Relaxed point defects in Ti2VO4 (C2/m)

Each is one defect in a periodic cell, named by the atoms that it adds and removes. Nearby atoms may have rearranged, and its site needn't be the most stable one. Unless it was free, the lattice is the bulk crystal's, which may come from another functional.

One V vacancy (O48Ti24V11, net moment 1 μB), relaxed in r2SCAN+U:
83
Lattice="-9.9305 -3.0738 0.3992 2.2017 0.0011 -10.3474 3.3006 -9.2134 -15.5205" pbc="T T T"
O 3.474 -9.198 -22.656
O -1.464 -10.746 -22.56
Ti 2.58 -7.681 -21.84
Ti -2.597 -9.25 -21.591
O 1.142 -9.122 -21.322
O -3.852 -10.748 -21.025
O 2.84 -7.678 -19.963
O -2.198 -9.204 -19.701
Ti 1.431 -9.202 -19.41
Ti -3.548 -10.753 -19.196
O 0.302 -7.676 -18.49
O -4.662 -9.217 -18.228
V 3.851 -7.677 -18.107
V -1.114 -9.214 -17.908
V -1.119 -6.145 -17.907
O 2.434 -9.211 -17.588
O 2.433 -6.142 -17.589
O -2.53 -10.752 -17.326
O -2.548 -7.689 -17.341
Ti 1.32 -7.675 -16.62
Ti 1.323 -4.607 -16.623
Ti -3.659 -9.226 -16.405
Ti -3.641 -6.124 -16.419
O -0.03 -9.225 -16.115
O -0.034 -6.124 -16.116
O -5.068 -10.75 -15.853
O -4.986 -7.667 -15.909
O 1.624 -7.68 -14.79
O 1.677 -4.63 -14.734
O -3.369 -9.306 -14.494
O -3.298 -6.136 -14.53
Ti 0.369 -9.179 -14.225
Ti 0.361 -6.181 -14.224
Ti -4.808 -10.747 -13.976
Ti -4.64 -7.683 -14.022
O -0.764 -7.682 -13.255
O -0.79 -4.614 -13.277
O -5.702 -9.23 -13.16
O -5.764 -6.165 -13.08
V 2.751 -4.693 -12.935
V 2.751 -1.552 -12.935
V -2.215 -9.215 -12.734
V -2.208 -6.152 -12.733
O 1.338 -3.096 -12.392
O 1.27 -6.162 -12.314
O -3.64 -7.688 -12.186
O -3.638 -4.601 -12.166
Ti 0.216 -4.611 -11.445
Ti 0.228 -1.532 -11.45
Ti -4.744 -6.159 -11.247
Ti -4.757 -3.061 -11.235
O -1.059 -6.229 -10.972
O -1.127 -3.058 -10.937
O -6.109 -7.693 -10.736
O -6.088 -4.611 -10.736
O 0.56 -4.604 -9.56
O 0.58 -1.522 -9.559
O -4.402 -6.157 -9.359
O -4.47 -2.986 -9.323
Ti -0.772 -6.154 -9.06
Ti -0.785 -3.056 -9.049
Ti -5.756 -7.683 -8.845
Ti -5.745 -4.603 -8.85
O -1.89 -4.614 -8.13
O -1.888 -1.527 -8.109
O -6.798 -3.053 -7.981
O -6.866 -6.119 -7.903
V 1.651 -4.59 -7.759
V 1.651 -1.448 -7.759
V -3.321 -3.063 -7.562
O 0.235 -3.05 -7.216
O -4.738 -4.601 -7.018
Ti -0.889 -1.532 -6.273
Ti -5.889 -3.034 -6.071
O -2.231 -3.079 -5.765
O -7.206 -4.585 -5.561
O -0.543 -1.547 -4.386
O -5.495 -3.091 -4.18
Ti -1.888 -3.091 -3.876
Ti -6.851 -4.608 -3.672
O -2.981 -1.525 -2.954
O -7.962 -3.073 -2.706
V -4.41 -3.07 -2.389
